Relaxed structures from a DFT study of Cl at the Σ13 (510)[001] symmetric tilt grain boundary in fcc Cu

They can include metastable forms and reference structures, such as a clean host or a free molecule. Learned potentials proposed many of the starting structures, and made any amorphous part.

A periodic cell (ClCu203), relaxed in r2SCAN with the first 36 atoms held:
204
Lattice="10.727 0 0 0 9.1162 0 0 0 24.288" pbc="T T T"
Cu 2.682 0.606 0
Cu 6.257 0.606 0
Cu 9.833 0.606 0
Cu 0.894 4.289 0
Cu 4.47 4.289 0
Cu 8.045 4.289 0
Cu 2.682 6.128 0
Cu 6.257 6.128 0
Cu 9.833 6.128 0
Cu 0.894 7.963 0
Cu 4.47 7.963 0
Cu 8.045 7.963 0
Cu 2.682 2.718 1.156
Cu 6.257 2.718 1.156
Cu 9.833 2.718 1.156
Cu 0.894 0.916 1.518
Cu 4.47 0.916 1.518
Cu 8.045 0.916 1.518
Cu 2.682 8.123 1.769
Cu 6.257 8.123 1.769
Cu 9.833 8.123 1.769
Cu 0.894 6.397 1.901
Cu 4.47 6.397 1.901
Cu 8.045 6.397 1.901
Cu 0.894 6.397 22.387
Cu 4.47 6.397 22.387
Cu 8.045 6.397 22.387
Cu 2.682 8.123 22.519
Cu 6.257 8.123 22.519
Cu 9.833 8.123 22.519
Cu 0.894 0.916 22.77
Cu 4.47 0.916 22.77
Cu 8.045 0.916 22.77
Cu 2.682 2.718 23.132
Cu 6.257 2.718 23.132
Cu 9.833 2.718 23.132
Cu 2.683 4.811 2.235
Cu 6.258 4.81 2.232
Cu 9.832 4.811 2.234
Cu 0.895 3.08 2.734
Cu 4.469 3.078 2.735
Cu 8.047 3.078 2.734
Cu 2.685 1.214 3.144
Cu 6.259 1.209 3.144
Cu 9.831 1.214 3.144
Cu 0.895 8.516 3.469
Cu 4.473 8.511 3.476
Cu 8.044 8.512 3.475
Cu 2.686 6.784 3.798
Cu 6.259 6.783 3.794
Cu 9.831 6.783 3.796
Cu 0.894 5.111 4.098
Cu 4.476 5.112 4.096
Cu 8.043 5.112 4.096
Cu 2.684 3.378 4.43
Cu 6.259 3.371 4.423
Cu 9.836 3.377 4.431
Cu 0.897 1.585 4.805
Cu 4.478 1.578 4.813
Cu 8.041 1.579 4.814
Cu 2.693 8.914 5.189
Cu 6.26 8.907 5.2
Cu 9.829 8.914 5.188
Cu 0.897 7.163 5.545
Cu 4.485 7.154 5.571
Cu 8.037 7.155 5.571
Cu 2.7 5.417 5.895
Cu 6.261 5.414 5.899
Cu 9.822 5.418 5.894
Cu 0.899 3.685 6.202
Cu 4.492 3.679 6.185
Cu 8.031 3.677 6.185
Cu 2.697 1.943 6.525
Cu 6.261 1.937 6.545
Cu 9.828 1.942 6.525
Cu 0.899 0.181 6.889
Cu 4.483 0.183 6.921
Cu 8.04 0.183 6.92
Cu 2.699 7.536 7.266
Cu 6.261 7.513 7.316
Cu 9.826 7.535 7.267
Cu 0.899 5.74 7.601
Cu 4.501 5.725 7.669
Cu 8.023 5.724 7.67
Cu 2.712 3.99 7.96
Cu 6.262 3.988 8.006
Cu 9.811 3.99 7.957
Cu 0.898 2.287 8.264
Cu 4.482 2.311 8.316
Cu 8.043 2.308 8.315
Cu 2.688 0.578 8.628
Cu 9.838 0.575 8.628
Cu 6.263 0.577 8.659
Cu 0.901 7.879 8.936
Cu 4.484 7.886 8.996
Cu 8.042 7.884 8.995
Cu 2.702 6.088 9.274
Cu 9.823 6.087 9.275
Cu 6.259 6.018 9.443
Cu 4.481 4.291 9.846
Cu 8.041 4.294 9.843
Cu 2.713 2.636 10.144
Cu 9.804 2.629 10.137
Cu 6.264 2.702 10.236
Cu 0.9 0.924 10.347
Cu 4.481 0.967 10.373
Cu 8.047 0.963 10.373
Cl 0.881 4.228 10.593
Cu 2.681 8.192 10.618
Cu 6.265 8.161 10.642
Cu 9.848 8.19 10.618
Cu 4.375 6.345 11.011
Cu 8.146 6.345 11.01
Cu 0.904 6.457 10.966
Cu 6.262 4.806 11.963
Cu 6.267 1.138 12.144
Cu 4.475 2.978 12.139
Cu 8.055 2.982 12.141
Cu 4.48 8.483 12.144
Cu 8.053 8.481 12.146
Cu 2.705 1.133 12.153
Cu 9.827 1.134 12.154
Cu 0.902 8.507 12.168
Cu 0.909 2.836 12.409
Cu 2.814 4.837 12.642
Cu 9.73 4.838 12.642
Cu 0.908 6.419 13.349
Cu 4.599 6.402 13.333
Cu 7.937 6.397 13.331
Cu 2.711 8.175 13.682
Cu 6.267 8.223 13.694
Cu 9.825 8.172 13.683
Cu 4.488 0.963 13.93
Cu 8.046 0.964 13.929
Cu 0.904 0.936 13.971
Cu 2.723 2.678 14.128
Cu 6.267 2.683 14.063
Cu 9.814 2.68 14.126
Cu 0.905 4.311 14.481
Cu 4.523 4.298 14.453
Cu 8.015 4.296 14.454
Cu 2.727 6.037 14.923
Cu 9.809 6.036 14.922
Cu 6.269 6.057 15.007
Cu 0.904 7.897 15.334
Cu 4.488 7.894 15.34
Cu 8.046 7.894 15.339
Cu 2.701 0.573 15.665
Cu 6.266 0.591 15.67
Cu 9.83 0.573 15.663
Cu 0.902 2.308 15.993
Cu 4.484 2.306 15.985
Cu 8.048 2.305 15.984
Cu 2.698 3.989 16.303
Cu 6.267 3.977 16.295
Cu 9.834 3.988 16.303
Cu 0.902 5.733 16.621
Cu 4.475 5.726 16.651
Cu 8.058 5.726 16.651
Cu 2.691 7.515 17
Cu 6.265 7.534 17.028
Cu 9.84 7.515 16.999
Cu 0.9 0.19 17.385
Cu 4.477 0.193 17.395
Cu 8.051 0.192 17.393
Cu 2.689 1.942 17.76
Cu 6.264 1.942 17.773
Cu 9.837 1.942 17.76
Cu 0.9 3.688 18.087
Cu 4.478 3.679 18.1
Cu 8.049 3.679 18.099
Cu 2.684 5.414 18.393
Cu 6.263 5.413 18.394
Cu 9.844 5.414 18.393
Cu 0.899 7.154 18.718
Cu 4.471 7.156 18.727
Cu 8.054 7.156 18.727
Cu 2.683 8.908 19.095
Cu 6.262 8.911 19.108
Cu 9.84 8.908 19.095
Cu 0.897 1.585 19.48
Cu 4.47 1.583 19.488
Cu 8.051 1.582 19.488
Cu 2.683 3.376 19.856
Cu 6.26 3.377 19.864
Cu 9.838 3.376 19.856
Cu 0.897 5.113 20.192
Cu 4.47 5.113 20.193
Cu 8.05 5.113 20.192
Cu 2.682 6.782 20.494
Cu 6.26 6.781 20.494
Cu 9.838 6.783 20.493
Cu 0.896 8.512 20.814
Cu 4.47 8.512 20.815
Cu 8.05 8.512 20.816
Cu 2.682 1.21 21.146
Cu 6.258 1.213 21.148
Cu 9.836 1.21 21.146
Cu 0.895 3.081 21.555
Cu 4.468 3.081 21.554
Cu 8.048 3.081 21.554
Cu 2.681 4.81 22.055
Cu 6.257 4.81 22.056
Cu 9.833 4.811 22.054

A periodic cell (ClCu203), relaxed in r2SCAN with the first 36 atoms held:
204
Lattice="10.727 0 0 0 9.1162 0 0 0 24.288" pbc="T T T"
Cu 2.682 0.606 0
Cu 6.257 0.606 0
Cu 9.833 0.606 0
Cu 0.894 4.289 0
Cu 4.47 4.289 0
Cu 8.045 4.289 0
Cu 2.682 6.128 0
Cu 6.257 6.128 0
Cu 9.833 6.128 0
Cu 0.894 7.963 0
Cu 4.47 7.963 0
Cu 8.045 7.963 0
Cu 2.682 2.718 1.156
Cu 6.257 2.718 1.156
Cu 9.833 2.718 1.156
Cu 0.894 0.916 1.518
Cu 4.47 0.916 1.518
Cu 8.045 0.916 1.518
Cu 2.682 8.123 1.769
Cu 6.257 8.123 1.769
Cu 9.833 8.123 1.769
Cu 0.894 6.397 1.901
Cu 4.47 6.397 1.901
Cu 8.045 6.397 1.901
Cu 0.894 6.397 22.387
Cu 4.47 6.397 22.387
Cu 8.045 6.397 22.387
Cu 2.682 8.123 22.519
Cu 6.257 8.123 22.519
Cu 9.833 8.123 22.519
Cu 0.894 0.916 22.77
Cu 4.47 0.916 22.77
Cu 8.045 0.916 22.77
Cu 2.682 2.718 23.132
Cu 6.257 2.718 23.132
Cu 9.833 2.718 23.132
Cu 2.68 4.818 2.23
Cu 6.253 4.819 2.24
Cu 9.833 4.82 2.23
Cu 0.895 3.098 2.729
Cu 4.466 3.099 2.735
Cu 8.044 3.101 2.733
Cu 2.678 1.231 3.141
Cu 6.252 1.239 3.143
Cu 9.837 1.234 3.145
Cu 0.894 8.534 3.481
Cu 4.461 8.534 3.478
Cu 8.048 8.538 3.478
Cu 2.671 6.803 3.801
Cu 6.251 6.806 3.808
Cu 9.837 6.807 3.804
Cu 0.894 5.137 4.096
Cu 4.455 5.14 4.106
Cu 8.044 5.14 4.102
Cu 2.675 3.412 4.436
Cu 6.249 3.414 4.436
Cu 9.839 3.416 4.426
Cu 0.901 1.629 4.811
Cu 4.452 1.624 4.814
Cu 8.046 1.628 4.801
Cu 2.672 8.952 5.199
Cu 6.247 8.962 5.175
Cu 9.844 8.96 5.2
Cu 0.894 7.199 5.589
Cu 4.443 7.198 5.57
Cu 8.057 7.202 5.562
Cu 9.847 5.448 5.9
Cu 2.651 5.463 5.922
Cu 6.251 5.454 5.906
Cu 0.896 3.744 6.228
Cu 4.449 3.734 6.213
Cu 8.048 3.723 6.202
Cu 6.241 1.999 6.519
Cu 9.848 2.032 6.518
Cu 2.669 2.005 6.554
Cu 0.901 0.264 6.918
Cu 4.451 0.252 6.909
Cu 8.046 0.263 6.884
Cu 6.25 7.61 7.219
Cu 2.669 7.563 7.332
Cu 9.837 7.587 7.296
Cu 4.413 5.787 7.633
Cu 8.076 5.767 7.61
Cu 0.875 5.799 7.715
Cu 6.24 4.014 8
Cu 2.659 4.086 8.035
Cu 9.849 4.062 8.065
Cu 4.43 2.381 8.341
Cu 8.042 2.385 8.307
Cu 0.918 2.425 8.379
Cu 2.68 0.617 8.64
Cu 6.253 0.691 8.606
Cu 9.833 0.733 8.569
Cu 8.013 7.963 8.921
Cu 4.513 7.939 8.951
Cu 0.869 7.964 8.972
Cu 6.258 6.119 9.131
Cu 9.74 6.171 9.387
Cu 4.495 4.373 9.821
Cu 8.05 4.315 9.852
Cu 0.746 4.45 9.998
Cu 2.676 2.721 10.246
Cu 9.848 2.732 10.297
Cu 6.226 2.756 10.273
Cu 0.92 1.002 10.373
Cu 4.469 0.995 10.371
Cu 8.022 1.065 10.368
Cu 2.718 8.213 10.549
Cu 6.282 8.335 10.549
Cu 9.796 8.456 10.45
Cl 2.547 5.78 10.676
Cu 7.655 6.324 11.001
Cu 5.096 6.306 11.145
Cu 9.942 6.548 11.756
Cu 0.872 8.393 12.046
Cu 2.701 1.059 12.145
Cu 4.492 8.436 12.114
Cu 8.101 8.436 12.108
Cu 6.271 1.096 12.169
Cu 9.844 1.137 12.181
Cu 0.973 2.85 12.205
Cu 4.489 2.879 12.177
Cu 8.003 2.889 12.184
Cu 9.862 4.407 12.624
Cu 6.268 4.658 12.559
Cu 2.76 4.594 12.722
Cu 0.987 6.304 13.295
Cu 8.073 6.301 13.328
Cu 4.475 6.362 13.392
Cu 2.687 8.136 13.65
Cu 6.287 8.112 13.649
Cu 9.878 8.14 13.695
Cu 0.926 0.845 13.93
Cu 4.494 0.869 13.941
Cu 8.056 0.869 13.944
Cu 2.717 2.561 14.137
Cu 6.271 2.589 14.129
Cu 9.86 2.533 14.195
Cu 0.927 4.203 14.475
Cu 4.505 4.223 14.485
Cu 8.064 4.198 14.473
Cu 6.292 5.972 14.941
Cu 9.883 5.952 14.897
Cu 2.697 5.981 14.966
Cu 0.93 7.807 15.332
Cu 4.485 7.839 15.34
Cu 8.067 7.816 15.32
Cu 2.703 0.504 15.672
Cu 6.275 0.499 15.661
Cu 9.855 0.489 15.679
Cu 0.92 2.221 16.001
Cu 4.491 2.23 16
Cu 8.057 2.227 16.005
Cu 2.703 3.922 16.312
Cu 6.276 3.926 16.308
Cu 9.856 3.924 16.306
Cu 4.494 5.676 16.645
Cu 8.079 5.669 16.623
Cu 0.907 5.665 16.651
Cu 9.854 7.449 16.993
Cu 2.7 7.463 17.02
Cu 6.279 7.46 17.002
Cu 0.911 0.123 17.393
Cu 4.487 0.131 17.399
Cu 8.059 0.125 17.39
Cu 2.697 1.888 17.772
Cu 6.272 1.887 17.767
Cu 9.847 1.887 17.766
Cu 0.908 3.631 18.099
Cu 4.484 3.636 18.099
Cu 8.059 3.637 18.096
Cu 2.697 5.372 18.398
Cu 6.279 5.372 18.395
Cu 9.845 5.368 18.401
Cu 0.904 7.111 18.731
Cu 4.487 7.113 18.73
Cu 8.061 7.109 18.721
Cu 2.693 8.868 19.106
Cu 6.271 8.867 19.101
Cu 9.842 8.865 19.095
Cu 0.901 1.542 19.482
Cu 4.479 1.547 19.486
Cu 8.054 1.545 19.483
Cu 2.691 3.345 19.859
Cu 6.266 3.344 19.856
Cu 9.84 3.343 19.857
Cu 0.901 5.085 20.195
Cu 4.48 5.086 20.195
Cu 8.053 5.084 20.198
Cu 2.69 6.758 20.497
Cu 6.267 6.758 20.497
Cu 9.839 6.758 20.497
Cu 0.898 8.491 20.817
Cu 4.477 8.492 20.817
Cu 8.052 8.49 20.814
Cu 2.685 1.193 21.146
Cu 6.262 1.192 21.146
Cu 9.836 1.19 21.145
Cu 0.896 3.061 21.549
Cu 8.048 3.062 21.549
Cu 4.473 3.064 21.551
Cu 2.683 4.802 22.058
Cu 6.258 4.802 22.058
Cu 9.834 4.802 22.059

A periodic cell (Cu204), relaxed in r2SCAN with the first 36 atoms held:
204
Lattice="10.727 0 0 0 9.1162 0 0 0 24.288" pbc="T T T"
Cu 2.682 0.606 0
Cu 6.257 0.606 0
Cu 9.833 0.606 0
Cu 0.894 4.289 0
Cu 4.47 4.289 0
Cu 8.045 4.289 0
Cu 2.682 6.128 0
Cu 6.257 6.128 0
Cu 9.833 6.128 0
Cu 0.894 7.963 0
Cu 4.47 7.963 0
Cu 8.045 7.963 0
Cu 2.682 2.718 1.156
Cu 6.257 2.718 1.156
Cu 9.833 2.718 1.156
Cu 0.894 0.916 1.518
Cu 4.47 0.916 1.518
Cu 8.045 0.916 1.518
Cu 2.682 8.123 1.769
Cu 6.257 8.123 1.769
Cu 9.833 8.123 1.769
Cu 0.894 6.397 1.901
Cu 4.47 6.397 1.901
Cu 8.045 6.397 1.901
Cu 0.894 6.397 22.387
Cu 4.47 6.397 22.387
Cu 8.045 6.397 22.387
Cu 2.682 8.123 22.519
Cu 6.257 8.123 22.519
Cu 9.833 8.123 22.519
Cu 0.894 0.916 22.77
Cu 4.47 0.916 22.77
Cu 8.045 0.916 22.77
Cu 2.682 2.718 23.132
Cu 6.257 2.718 23.132
Cu 9.833 2.718 23.132
Cu 2.68 4.816 2.244
Cu 6.255 4.817 2.249
Cu 9.831 4.818 2.241
Cu 0.893 3.092 2.74
Cu 4.466 3.091 2.745
Cu 8.043 3.095 2.744
Cu 2.677 1.224 3.153
Cu 6.253 1.231 3.155
Cu 9.834 1.228 3.154
Cu 0.89 8.528 3.488
Cu 4.461 8.53 3.49
Cu 8.046 8.532 3.492
Cu 2.671 6.803 3.811
Cu 6.251 6.805 3.818
Cu 9.832 6.803 3.816
Cu 0.887 5.135 4.109
Cu 4.458 5.135 4.115
Cu 8.043 5.139 4.119
Cu 2.67 3.402 4.449
Cu 9.835 3.414 4.441
Cu 6.249 3.408 4.45
Cu 0.895 1.617 4.827
Cu 4.452 1.615 4.828
Cu 8.047 1.621 4.821
Cu 2.665 8.941 5.224
Cu 6.246 8.948 5.204
Cu 9.842 8.949 5.221
Cu 0.887 7.184 5.604
Cu 4.441 7.186 5.594
Cu 8.053 7.191 5.597
Cu 2.652 5.447 5.927
Cu 6.242 5.45 5.932
Cu 9.843 5.451 5.942
Cu 0.89 3.738 6.243
Cu 4.446 3.723 6.224
Cu 8.046 3.729 6.22
Cu 6.244 1.991 6.537
Cu 9.847 2.028 6.538
Cu 2.659 2.001 6.573
Cu 4.441 0.239 6.927
Cu 8.047 0.253 6.91
Cu 0.899 0.242 6.951
Cu 2.651 7.547 7.349
Cu 6.237 7.583 7.273
Cu 9.85 7.58 7.337
Cu 4.411 5.763 7.681
Cu 8.05 5.764 7.678
Cu 0.886 5.765 7.769
Cu 6.236 4.012 8.022
Cu 2.658 4.063 8.073
Cu 9.846 4.061 8.095
Cu 4.437 2.364 8.34
Cu 8.046 2.38 8.32
Cu 0.901 2.431 8.395
Cu 6.245 0.661 8.629
Cu 9.848 0.724 8.595
Cu 2.663 0.636 8.675
Cu 8.01 7.958 8.943
Cu 4.46 7.935 8.968
Cu 0.913 7.899 9.065
Cu 6.213 6.087 9.257
Cu 9.778 6.15 9.416
Cu 2.655 6.056 9.517
Cu 4.474 4.323 9.902
Cu 8.032 4.312 9.885
Cu 6.242 2.73 10.247
Cu 2.624 2.805 10.264
Cu 9.891 2.794 10.302
Cu 0.807 4.645 10.335
Cu 0.917 1.016 10.39
Cu 4.454 1.021 10.372
Cu 8.046 1.068 10.37
Cu 9.795 8.444 10.473
Cu 2.732 8.207 10.636
Cu 6.255 8.28 10.575
Cu 4.589 6.414 10.976
Cu 7.783 6.385 10.953
Cu 10.031 6.546 11.79
Cu 2.905 4.728 12
Cu 2.698 1.098 12.143
Cu 0.88 8.397 12.053
Cu 4.506 8.493 12.145
Cu 8.095 8.468 12.113
Cu 6.279 1.102 12.155
Cu 9.858 1.181 12.171
Cu 1.02 2.922 12.221
Cu 4.509 2.874 12.167
Cu 7.97 2.917 12.161
Cu 6.2 4.759 12.299
Cu 9.855 4.387 12.542
Cu 1.229 6.191 13.051
Cu 8.057 6.319 13.285
Cu 4.428 6.366 13.293
Cu 6.293 8.134 13.648
Cu 2.69 8.155 13.623
Cu 9.876 8.184 13.674
Cu 0.935 0.886 13.907
Cu 4.498 0.923 13.938
Cu 8.056 0.921 13.929
Cu 2.726 2.625 14.094
Cu 6.266 2.655 14.085
Cu 9.873 2.576 14.18
Cu 0.959 4.24 14.436
Cu 8.072 4.233 14.423
Cu 4.479 4.263 14.397
Cu 9.952 5.971 14.764
Cu 2.708 6.002 14.941
Cu 6.262 5.98 14.87
Cu 0.938 7.806 15.261
Cu 4.486 7.85 15.295
Cu 8.076 7.834 15.284
Cu 2.706 0.526 15.641
Cu 6.278 0.534 15.64
Cu 9.863 0.518 15.654
Cu 0.93 2.257 15.973
Cu 4.492 2.278 15.972
Cu 8.06 2.268 15.98
Cu 2.709 3.951 16.28
Cu 6.279 3.96 16.27
Cu 9.865 3.968 16.269
Cu 0.911 5.689 16.615
Cu 4.498 5.693 16.614
Cu 8.091 5.694 16.557
Cu 9.866 7.459 16.942
Cu 2.701 7.484 16.989
Cu 6.283 7.475 16.961
Cu 0.915 0.138 17.354
Cu 8.065 0.144 17.357
Cu 4.49 0.152 17.364
Cu 2.701 1.907 17.747
Cu 6.274 1.913 17.743
Cu 9.851 1.915 17.736
Cu 0.911 3.653 18.078
Cu 4.488 3.658 18.081
Cu 8.064 3.665 18.068
Cu 2.699 5.389 18.379
Cu 6.287 5.392 18.366
Cu 9.847 5.388 18.375
Cu 0.905 7.127 18.708
Cu 4.491 7.129 18.704
Cu 8.067 7.123 18.688
Cu 2.695 8.882 19.083
Cu 6.275 8.88 19.074
Cu 9.846 8.878 19.066
Cu 0.902 1.552 19.459
Cu 4.482 1.557 19.466
Cu 8.058 1.558 19.457
Cu 2.692 3.355 19.843
Cu 6.271 3.358 19.838
Cu 9.841 3.355 19.84
Cu 0.901 5.096 20.182
Cu 4.483 5.099 20.18
Cu 8.056 5.097 20.183
Cu 2.692 6.769 20.486
Cu 6.271 6.769 20.482
Cu 9.84 6.77 20.484
Cu 0.898 8.499 20.805
Cu 4.479 8.499 20.804
Cu 8.053 8.498 20.799
Cu 2.686 1.198 21.135
Cu 6.265 1.198 21.133
Cu 9.837 1.195 21.132
Cu 0.896 3.063 21.537
Cu 4.475 3.067 21.539
Cu 8.049 3.064 21.538
Cu 2.683 4.803 22.045
Cu 6.259 4.804 22.046
Cu 9.835 4.804 22.047

A periodic cell (ClCu203), relaxed in r2SCAN with the first 36 atoms held:
204
Lattice="10.727 0 0 0 9.1162 0 0 0 24.288" pbc="T T T"
Cu 2.682 0.606 0
Cu 6.257 0.606 0
Cu 9.833 0.606 0
Cu 0.894 4.289 0
Cu 4.47 4.289 0
Cu 8.045 4.289 0
Cu 2.682 6.128 0
Cu 6.257 6.128 0
Cu 9.833 6.128 0
Cu 0.894 7.963 0
Cu 4.47 7.963 0
Cu 8.045 7.963 0
Cu 2.682 2.718 1.156
Cu 6.257 2.718 1.156
Cu 9.833 2.718 1.156
Cu 0.894 0.916 1.518
Cu 4.47 0.916 1.518
Cu 8.045 0.916 1.518
Cu 2.682 8.123 1.769
Cu 6.257 8.123 1.769
Cu 9.833 8.123 1.769
Cu 0.894 6.397 1.901
Cu 4.47 6.397 1.901
Cu 8.045 6.397 1.901
Cu 0.894 6.397 22.387
Cu 4.47 6.397 22.387
Cu 8.045 6.397 22.387
Cu 2.682 8.123 22.519
Cu 6.257 8.123 22.519
Cu 9.833 8.123 22.519
Cu 0.894 0.916 22.77
Cu 4.47 0.916 22.77
Cu 8.045 0.916 22.77
Cu 2.682 2.718 23.132
Cu 6.257 2.718 23.132
Cu 9.833 2.718 23.132
Cu 2.682 4.811 2.235
Cu 6.258 4.81 2.24
Cu 9.833 4.811 2.236
Cu 0.896 3.08 2.739
Cu 4.47 3.08 2.738
Cu 8.047 3.08 2.737
Cu 2.683 1.212 3.149
Cu 6.259 1.21 3.146
Cu 9.834 1.211 3.149
Cu 0.894 8.512 3.48
Cu 4.471 8.511 3.48
Cu 8.047 8.51 3.48
Cu 2.684 6.782 3.802
Cu 6.261 6.784 3.8
Cu 9.833 6.782 3.802
Cu 0.895 5.114 4.102
Cu 4.471 5.115 4.102
Cu 8.049 5.114 4.101
Cu 2.685 3.381 4.436
Cu 6.261 3.376 4.433
Cu 9.834 3.38 4.436
Cu 0.896 1.585 4.814
Cu 4.476 1.582 4.812
Cu 8.045 1.582 4.812
Cu 2.687 8.907 5.198
Cu 6.261 8.91 5.2
Cu 9.834 8.906 5.2
Cu 0.897 7.152 5.577
Cu 4.48 7.154 5.578
Cu 8.044 7.153 5.582
Cu 2.688 5.415 5.911
Cu 6.263 5.413 5.904
Cu 9.834 5.415 5.91
Cu 0.898 3.686 6.203
Cu 4.48 3.685 6.201
Cu 8.044 3.687 6.203
Cu 2.695 1.945 6.525
Cu 6.262 1.949 6.538
Cu 9.829 1.947 6.526
Cu 0.898 0.187 6.902
Cu 4.477 0.194 6.915
Cu 8.046 0.194 6.916
Cu 2.696 7.52 7.292
Cu 6.262 7.518 7.306
Cu 9.831 7.516 7.299
Cu 0.898 5.722 7.669
Cu 4.486 5.723 7.671
Cu 8.044 5.723 7.681
Cu 2.702 3.979 8.001
Cu 6.263 3.998 8.018
Cu 9.825 3.982 8.005
Cu 0.901 2.3 8.282
Cu 4.485 2.319 8.318
Cu 8.042 2.321 8.319
Cu 2.681 0.599 8.629
Cu 6.263 0.585 8.641
Cu 9.846 0.6 8.629
Cu 0.902 7.87 8.944
Cu 4.485 7.886 8.971
Cu 8.042 7.887 8.971
Cu 2.697 6.031 9.354
Cu 6.259 6.034 9.403
Cu 9.842 6.027 9.38
Cu 0.899 4.229 9.787
Cu 4.486 4.309 9.883
Cu 8.041 4.31 9.89
Cu 2.718 2.713 10.219
Cu 6.264 2.704 10.217
Cu 9.811 2.709 10.218
Cu 4.488 0.982 10.359
Cu 8.04 0.982 10.359
Cu 0.902 1.052 10.376
Cu 2.718 8.241 10.561
Cu 6.263 8.187 10.63
Cu 9.808 8.242 10.557
Cu 0.93 6.167 10.98
Cu 4.441 6.397 10.991
Cu 8.072 6.406 10.986
Cu 6.263 1.144 12.145
Cu 2.755 1.235 12.149
Cu 9.778 1.234 12.148
Cu 0.904 3.022 12.139
Cu 4.545 3.006 12.142
Cu 7.986 2.998 12.143
Cu 6.269 4.876 12.118
Cl 0.89 8.168 12.11
Cu 4.475 8.517 12.149
Cu 8.055 8.519 12.149
Cu 9.77 4.775 12.163
Cu 2.76 4.78 12.258
Cu 4.485 6.414 13.31
Cu 8.061 6.41 13.306
Cu 0.885 6.251 13.361
Cu 2.714 8.247 13.73
Cu 6.267 8.2 13.673
Cu 9.818 8.247 13.733
Cu 4.487 0.984 13.934
Cu 8.046 0.985 13.934
Cu 0.905 1.054 13.912
Cu 2.721 2.715 14.073
Cu 6.266 2.704 14.071
Cu 9.815 2.717 14.07
Cu 4.496 4.314 14.402
Cu 8.039 4.312 14.4
Cu 0.905 4.249 14.466
Cu 2.707 6.034 14.915
Cu 6.271 6.041 14.906
Cu 9.82 6.036 14.931
Cu 4.485 7.897 15.323
Cu 8.046 7.897 15.324
Cu 0.901 7.888 15.352
Cu 2.682 0.609 15.66
Cu 6.266 0.595 15.653
Cu 9.847 0.61 15.66
Cu 0.902 2.315 15.997
Cu 4.486 2.327 15.974
Cu 8.044 2.328 15.973
Cu 2.702 3.988 16.283
Cu 6.265 3.999 16.273
Cu 9.83 3.987 16.283
Cu 0.903 5.726 16.609
Cu 4.484 5.728 16.617
Cu 8.043 5.727 16.622
Cu 2.696 7.525 16.992
Cu 6.264 7.527 16.986
Cu 9.831 7.525 16.996
Cu 0.899 0.199 17.388
Cu 4.478 0.202 17.376
Cu 8.05 0.202 17.377
Cu 2.694 1.951 17.763
Cu 6.262 1.953 17.756
Cu 9.832 1.952 17.763
Cu 0.899 3.691 18.085
Cu 4.479 3.69 18.088
Cu 8.046 3.689 18.09
Cu 2.688 5.419 18.375
Cu 6.261 5.418 18.385
Cu 9.838 5.418 18.376
Cu 0.899 7.157 18.707
Cu 4.479 7.16 18.709
Cu 8.044 7.16 18.71
Cu 2.687 8.911 19.09
Cu 6.261 8.914 19.09
Cu 9.836 8.912 19.091
Cu 0.897 1.589 19.477
Cu 4.474 1.586 19.48
Cu 8.046 1.585 19.48
Cu 2.684 3.384 19.852
Cu 6.26 3.38 19.855
Cu 9.835 3.383 19.853
Cu 0.896 5.117 20.185
Cu 4.47 5.118 20.186
Cu 8.048 5.118 20.186
Cu 2.686 6.784 20.485
Cu 6.258 6.785 20.489
Cu 9.834 6.785 20.486
Cu 0.897 8.514 20.808
Cu 4.47 8.513 20.809
Cu 8.048 8.513 20.809
Cu 2.682 1.214 21.14
Cu 6.258 1.212 21.143
Cu 9.835 1.213 21.142
Cu 0.894 3.081 21.549
Cu 4.47 3.082 21.55
Cu 8.046 3.082 21.55
Cu 6.256 4.81 22.049
Cu 2.681 4.811 22.053
Cu 9.832 4.812 22.054
